Relaxed structures from a DFT study of Ag on Al's site in NiAl (Pm-3m)

They can include metastable forms and reference structures, such as a clean host or a free molecule. Learned potentials proposed many of the starting structures, and made any amorphous part.

A periodic cell (AgAl63Ni64), relaxed in PBEsol:
128
Lattice="11.4477 0 0 0 11.4477 0 0 0 11.4477" pbc="T T T"
Ni 5.728 0.002 0.001
Ni 8.584 0.002 0.001
Ni 5.728 2.86 0.001
Ni 8.584 2.86 0.001
Ni 0.004 5.726 0.001
Ni 2.861 5.726 0.001
Ni 5.732 5.731 -0.001
Ni 8.58 5.731 -0.001
Ni 0.004 8.584 0.002
Ni 2.861 8.584 0.001
Ni 5.732 8.579 -0.001
Ni 8.58 8.579 -0.001
Ag 1.433 1.431 1.429
Al 4.25 1.431 1.43
Al 7.156 1.431 1.43
Al 10.061 1.431 1.43
Al 1.433 4.248 1.429
Al 4.304 4.302 1.43
Al 7.156 4.294 1.43
Al 10.009 4.302 1.43
Al 1.432 7.155 1.43
Al 4.294 7.155 1.43
Al 7.156 7.155 1.43
Al 10.018 7.155 1.43
Al 4.304 10.008 1.43
Al 7.156 10.016 1.43
Al 10.009 10.008 1.43
Al 1.433 10.062 1.43
Ni 5.727 0.003 2.859
Ni 8.584 0.003 2.859
Ni 2.933 2.932 2.932
Ni 5.727 2.86 2.859
Ni 8.584 2.86 2.859
Ni 11.38 2.931 2.931
Ni 0.004 5.726 2.857
Ni 2.86 5.726 2.858
Ni 5.732 5.731 2.861
Ni 8.581 5.731 2.861
Ni 0.005 8.584 2.858
Ni 2.861 8.584 2.858
Ni 5.732 8.579 2.861
Ni 8.581 8.579 2.861
Ni 2.933 11.379 2.932
Ni 11.38 11.379 2.931
Al 1.433 1.431 4.249
Al 4.304 1.431 4.302
Al 7.156 1.431 4.293
Al 10.008 1.431 4.302
Al 1.432 4.302 4.302
Al 4.31 4.309 4.308
Al 7.156 4.293 4.291
Al 10.003 4.309 4.307
Al 1.432 7.155 4.292
Al 4.294 7.155 4.291
Al 7.156 7.155 4.296
Al 10.019 7.155 4.291
Al 1.432 10.008 4.302
Al 4.31 10.001 4.308
Al 7.156 10.017 4.291
Al 10.003 10.001 4.307
Ni 0.004 0.002 5.726
Ni 2.861 0.002 5.727
Ni 5.733 -0.001 5.73
Ni 8.58 0 5.73
Ni 0.004 2.86 5.726
Ni 2.861 2.86 5.727
Ni 5.733 2.863 5.73
Ni 8.58 2.863 5.729
Ni 0.001 5.731 5.73
Ni 2.863 5.732 5.73
Ni 5.728 5.727 5.725
Ni 8.585 5.727 5.725
Ni 0.001 8.578 5.73
Ni 2.863 8.578 5.73
Ni 5.728 8.582 5.725
Ni 8.585 8.583 5.725
Al 1.432 1.431 7.154
Al 4.296 1.431 7.154
Al 7.156 1.431 7.153
Al 10.017 1.431 7.154
Al 1.432 4.294 7.154
Al 4.294 4.294 7.154
Al 7.157 4.299 7.153
Al 10.018 4.293 7.154
Al 1.432 7.155 7.154
Al 4.299 7.155 7.154
Al 7.157 7.155 7.153
Al 10.013 7.155 7.154
Al 1.432 10.016 7.154
Al 4.294 10.016 7.154
Al 7.157 10.011 7.153
Al 10.018 10.017 7.154
Ni 0.003 0.002 8.582
Ni 2.862 0.002 8.581
Ni 5.733 -0.001 8.577
Ni 8.58 -0.001 8.577
Ni 0.003 2.86 8.582
Ni 2.862 2.86 8.581
Ni 5.733 2.863 8.577
Ni 8.58 2.863 8.577
Ni 0.001 5.731 8.578
Ni 2.864 5.731 8.578
Ni 5.729 5.728 8.582
Ni 8.584 5.727 8.582
Ni 0.001 8.579 8.578
Ni 2.864 8.578 8.578
Ni 5.729 8.582 8.582
Ni 8.584 8.583 8.582
Al 4.305 1.431 10.005
Al 7.156 1.431 10.014
Al 10.008 1.431 10.005
Al 1.432 4.302 10.006
Al 4.311 4.309 9.999
Al 7.156 4.293 10.016
Al 10.002 4.309 10
Al 1.432 7.155 10.015
Al 4.294 7.155 10.016
Al 7.156 7.155 10.011
Al 10.019 7.155 10.016
Al 1.432 10.008 10.006
Al 4.311 10.001 9.999
Al 7.156 10.017 10.016
Al 10.002 10.001 10
Al 1.433 1.431 10.059
Ni 2.934 2.931 11.375
Ni 11.378 2.931 11.376
Ni 2.934 11.378 11.375
Ni 11.379 11.379 11.376
